Relaxed point defects in Ti8HfSc3Mn4O24 (R3)

Each is one defect in a periodic cell, named by the atoms that it adds and removes. Nearby atoms may have rearranged, and its site needn't be the most stable one. Unless it was free, the lattice is the bulk crystal's, which may come from another functional.

One O vacancy (Hf2Mn8O47Sc6Ti16, net moment 30 μB), relaxed in r2SCAN:
79
Lattice="5.2084 9.0213 0 5.2084 -9.0213 0 0 30.071 -9.3004" pbc="T T T"
Ti 10.393 30.082 -9.295
Ti 7.787 34.552 -9.294
O 5.846 19.501 -8.38
O 3.501 21.278 -8.373
O 6.204 22.4 -8.376
O 3.228 23.976 -8.402
O 8.423 24.015 -8.384
O 0.924 25.794 -8.387
O 6.12 25.866 -8.377
O 3.639 26.849 -8.363
O 6.235 31.354 -8.356
O 8.873 26.928 -8.348
O 3.456 30.365 -8.335
Mn 2.62 28.573 -7.678
Mn 7.674 28.564 -7.675
Mn 5.186 24.075 -7.638
Mn 5.182 33.083 -7.594
Ti 5.223 18.01 -6.99
Ti 2.592 22.564 -6.991
Ti 7.832 22.589 -6.992
Ti 5.214 27.116 -6.949
O 9.416 19.442 -6.064
O 4.33 13.735 -5.982
O 6.825 14.898 -6.042
O 4.519 16.446 -5.991
O 1.728 18.239 -5.994
O 6.893 18.216 -6.044
O 4.202 19.433 -6
O 1.94 20.95 -6.004
O 7.095 20.964 -5.991
O 4.342 22.7 -5.993
O 6.808 23.924 -6.012
O 4.519 25.426 -6.015
Sc 5.233 12.055 -5.257
Sc 7.803 16.537 -5.259
Hf 5.204 21.021 -5.252
Sc 2.617 16.524 -5.236
Ti 5.195 6.059 -4.653
Ti 2.661 10.521 -4.665
Ti 2.553 19.505 -4.675
Ti 5.185 15.028 -4.641
O 3.26 8.962 -3.765
O 5.813 4.421 -3.732
O 3.521 6.262 -3.721
O 6.245 7.33 -3.725
O 8.445 8.912 -3.692
O 0.918 10.789 -3.743
O 6.14 10.758 -3.731
O 8.876 11.843 -3.744
O 3.692 11.877 -3.705
O 5.862 13.477 -3.738
O 3.547 15.257 -3.714
O 6.248 16.357 -3.749
Mn 2.591 13.516 -2.995
Mn 7.819 13.517 -2.994
Mn 5.219 18.051 -3.019
Mn 5.215 9.023 -2.92
Ti 5.21 11.985 -2.354
Ti 5.169 3.006 -2.281
Ti 7.764 7.524 -2.328
Ti 2.629 7.576 -2.349
O 6.805 -0.118 -1.426
O 4.499 1.457 -1.387
O 1.669 3.214 -1.37
O 6.907 3.206 -1.364
O 9.387 4.424 -1.351
O 7.129 5.962 -1.377
O 4.331 -1.339 -1.282
O 4.167 4.411 -1.343
O 1.883 5.97 -1.34
O 4.322 7.704 -1.347
O 6.776 8.927 -1.333
O 4.49 10.439 -1.342
Hf 5.218 -3.027 -0.588
Sc 2.559 1.516 -0.585
Sc 7.796 1.5 -0.605
Sc 5.219 6.043 -0.579
Ti 5.156 0.055 -0.012
Ti 2.672 4.519 -0.015
